Relaxed structures: Ag(111) on TiO2(101) (rutile structure)

The metal film is strained to fit the substrate, and the learned potential PET-MAD placed it. DFT then relaxed the substrate's upper half and the film's two nearest planes, with the rest of the film rigid.

The substrate's slab alone (64 O and 32 Ti atoms), relaxed in r2SCAN+rVV10:
96
Lattice="-5.4516 9.1667 0 -5.4516 -9.1667 0 0 0 29.1616" pbc="T T F"
O -4.374 -5.907 5.5
O -7.1 -5.552 5.5
O -9.826 -1.323 5.5
O -4.374 -1.323 5.5
O -7.1 -0.968 5.5
O -1.648 -0.968 5.5
O -4.374 3.26 5.5
O -7.1 3.615 5.5
Ti -5.825 -6.633 6.308
Ti -3.099 -4.825 6.308
Ti -5.825 -2.05 6.308
Ti -8.551 -0.242 6.308
Ti -3.099 -0.242 6.308
Ti -5.825 2.533 6.308
Ti -3.099 4.341 6.308
Ti -5.825 7.117 6.308
O -4.751 -3.677 6.947
O -7.477 -3.198 6.947
O -2.025 -3.198 6.947
O -10.203 0.906 6.947
O -4.751 0.906 6.947
O -7.477 1.386 6.947
O -2.025 1.386 6.947
O -4.751 5.489 6.947
O -5.959 -5.957 7.987
O -5.959 -1.374 7.987
O -8.685 -0.917 7.987
O -3.234 -0.917 7.987
O -5.959 3.209 7.987
O -8.685 3.666 7.987
O -3.234 3.666 7.987
O -5.959 7.793 7.987
Ti -4.836 -4.426 8.648
Ti -7.561 -2.449 8.649
Ti -2.11 -2.449 8.649
Ti -10.287 0.157 8.648
Ti -4.836 0.157 8.648
Ti -7.561 2.135 8.649
Ti -2.11 2.135 8.649
Ti -4.836 4.74 8.648
O -6.348 -3.686 9.462
O -3.622 -3.189 9.462
O -6.348 0.897 9.462
O -0.896 0.897 9.462
O -9.074 1.395 9.462
O -3.622 1.395 9.462
O -6.348 5.48 9.462
O -3.622 5.978 9.462
O -4.813 -5.472 10.417
O -7.539 -1.403 10.417
O -2.087 -1.403 10.417
O -10.265 -0.889 10.417
O -4.813 -0.889 10.417
O -7.539 3.181 10.417
O -2.087 3.181 10.417
O -4.813 3.695 10.417
Ti -6.335 -4.74 11.237
Ti -9.06 -2.134 11.237
Ti -3.609 -2.134 11.237
Ti -6.335 -0.157 11.237
Ti -0.883 -0.157 11.237
Ti -9.06 2.449 11.237
Ti -3.609 2.449 11.237
Ti -6.335 4.426 11.237
O -5.208 -7.791 11.9
O -7.934 -3.667 11.9
O -2.482 -3.667 11.9
O -5.208 -3.208 11.9
O -7.934 0.917 11.9
O -2.482 0.917 11.9
O -5.208 1.375 11.9
O -5.208 5.959 11.9
O -3.691 -5.969 12.939
O -6.417 -5.489 12.939
O -9.143 -1.385 12.939
O -3.691 -1.385 12.939
O -6.417 -0.906 12.939
O -0.966 -0.906 12.939
O -3.691 3.198 12.939
O -6.417 3.677 12.939
Ti -5.341 -7.117 13.58
Ti -8.067 -4.341 13.58
Ti -2.616 -4.341 13.58
Ti -5.342 -2.533 13.58
Ti -8.067 0.242 13.58
Ti -2.616 0.242 13.58
Ti -5.341 2.05 13.58
Ti -5.342 6.633 13.58
O -4.068 -3.615 14.387
O -6.793 -3.26 14.387
O -9.519 0.968 14.387
O -4.068 0.968 14.387
O -6.793 1.324 14.387
O -1.342 1.324 14.387
O -4.068 5.552 14.387
O -6.793 5.907 14.387

The strained film alone (52 Ag atoms), relaxed in r2SCAN+rVV10:
52
Lattice="-5.4516 9.1667 0 -5.4516 -9.1667 0 0 0 29.1616" pbc="T T F"
Ag -5.717 -7.424 16.768
Ag -4.878 -4.604 16.768
Ag -6.975 -2.488 16.768
Ag -4.039 -1.783 16.768
Ag -1.104 -1.078 16.768
Ag -9.071 -0.373 16.768
Ag -6.136 0.332 16.768
Ag -3.2 1.037 16.768
Ag -8.233 2.448 16.768
Ag -5.297 3.153 16.768
Ag -2.362 3.858 16.768
Ag -7.394 5.268 16.768
Ag -4.459 5.973 16.768
Ag -6.155 -5.753 19.043
Ag -3.22 -5.048 19.043
Ag -8.252 -3.637 19.043
Ag -5.317 -2.932 19.043
Ag -2.381 -2.227 19.043
Ag -7.413 -0.817 19.043
Ag -4.478 -0.112 19.043
Ag -1.542 0.594 19.043
Ag -9.51 1.299 19.043
Ag -6.575 2.004 19.043
Ag -3.639 2.709 19.043
Ag -5.736 4.824 19.043
Ag -4.897 7.645 19.043
Ag -4.493 -6.196 21.315
Ag -6.59 -4.081 21.315
Ag -3.655 -3.375 21.315
Ag -8.687 -1.965 21.315
Ag -5.751 -1.26 21.315
Ag -2.816 -0.555 21.315
Ag -10.784 0.15 21.315
Ag -7.848 0.855 21.315
Ag -4.913 1.56 21.315
Ag -1.977 2.266 21.315
Ag -7.009 3.676 21.315
Ag -4.074 4.381 21.315
Ag -6.171 6.496 21.315
Ag -5.751 -7.371 23.668
Ag -4.913 -4.551 23.668
Ag -7.009 -2.435 23.668
Ag -4.074 -1.73 23.668
Ag -1.138 -1.025 23.668
Ag -9.106 -0.32 23.668
Ag -6.171 0.385 23.668
Ag -3.235 1.09 23.668
Ag -8.267 2.501 23.668
Ag -5.332 3.206 23.668
Ag -2.396 3.911 23.668
Ag -7.429 5.321 23.668
Ag -4.493 6.026 23.668
